Relaxed surfaces of Ni3Pd (P63/mmc)

Miller indices refer to the conventional cell with roughly a = 5.1 Å, c = 4.1 Å. A slab's termination, or an adsorbate's site, needn't be the most stable one. Unless it was free, the lattice is the bulk crystal's, which may come from another functional.

A (0001) slab (12 Ni and 4 Pd atoms, net moment 9.7 μB), relaxed in RPBE:
16
Lattice="5.2075 0 0 -2.6037 4.5098 0 0 0 20.6529" pbc="T T F"
Pd 2.604 1.503 7.086
Ni 0 1.463 7.201
Ni -1.337 3.778 7.201
Ni 1.337 3.778 7.201
Ni 1.267 0.732 9.251
Ni 3.94 0.732 9.251
Pd 0 3.007 9.293
Ni 2.604 3.047 9.251
Ni 0 1.463 11.401
Pd 2.604 1.503 11.36
Ni -1.336 3.778 11.401
Ni 1.336 3.778 11.401
Ni 1.267 0.732 13.452
Ni 3.94 0.732 13.452
Ni 2.604 3.047 13.452
Pd 0 3.007 13.567

A (0001) slab with H added as an adsorbate (1 H, 12 Ni and 4 Pd atoms, net moment 10.3 μB), relaxed in RPBE with the first 8 atoms held:
17
Lattice="5.2075 0 0 -2.6037 4.5098 0 0 0 20.6529" pbc="T T F"
Pd 2.604 1.503 5.836
Ni 0 1.463 5.951
Ni -1.337 3.778 5.951
Ni 1.337 3.778 5.951
Ni 1.267 0.732 8.001
Ni 3.94 0.732 8.001
Pd 0 3.007 8.043
Ni 2.604 3.047 8.001
Ni 0 1.458 10.137
Pd 2.604 1.503 10.133
Ni -1.341 3.781 10.137
Ni 1.341 3.781 10.137
Ni 1.279 0.739 12.227
Ni 3.929 0.738 12.227
Ni 2.604 3.034 12.227
Pd 0 3.007 12.269
H 0 0 13.111

A (0001) slab with H added as an adsorbate (1 H, 12 Ni and 4 Pd atoms, net moment 10.3 μB), relaxed in RPBE with the first 8 atoms held:
17
Lattice="5.2075 0 0 -2.6037 4.5098 0 0 0 20.6529" pbc="T T F"
Pd 2.604 1.503 5.836
Ni 0 1.463 5.951
Ni -1.337 3.778 5.951
Ni 1.337 3.778 5.951
Ni 1.267 0.732 8.001
Ni 3.94 0.732 8.001
Pd 0 3.007 8.043
Ni 2.604 3.047 8.001
Ni 0 1.466 10.146
Pd 2.604 1.497 10.115
Ni -1.338 3.777 10.143
Ni 1.338 3.777 10.143
Ni 1.271 0.748 12.229
Ni 3.937 0.748 12.229
Ni 2.604 3.05 12.183
Pd 0 3.042 12.333
H 0 1.371 13.173

A (0001) slab with H added as an adsorbate (1 H, 12 Ni and 4 Pd atoms, net moment 10.3 μB), relaxed in RPBE with the first 8 atoms held:
17
Lattice="5.2075 0 0 -2.6037 4.5098 0 0 0 20.6529" pbc="T T F"
Pd 2.604 1.503 5.836
Ni 0 1.463 5.951
Ni -1.337 3.778 5.951
Ni 1.337 3.778 5.951
Ni 1.267 0.732 8.001
Ni 3.94 0.732 8.001
Pd 0 3.007 8.043
Ni 2.604 3.047 8.001
Ni 0 1.463 10.144
Pd 2.603 1.503 10.101
Ni -1.337 3.778 10.144
Ni 1.339 3.78 10.158
Ni 1.268 0.732 12.189
Ni 3.939 0.742 12.228
Ni 2.612 3.04 12.228
Pd 0.032 3.025 12.331
H 3.813 2.202 13.127
